Relaxed crystal structures

Ba6Ge (P-31m), relaxed in r2SCAN:
{"group": "P-31m", "cell": {"a": 8.037, "c": 7.778}, "sites": [["Ge", "1a", 0, 0, 0], ["Ba", "6k", 0.3281, 0, 0.2469]]}
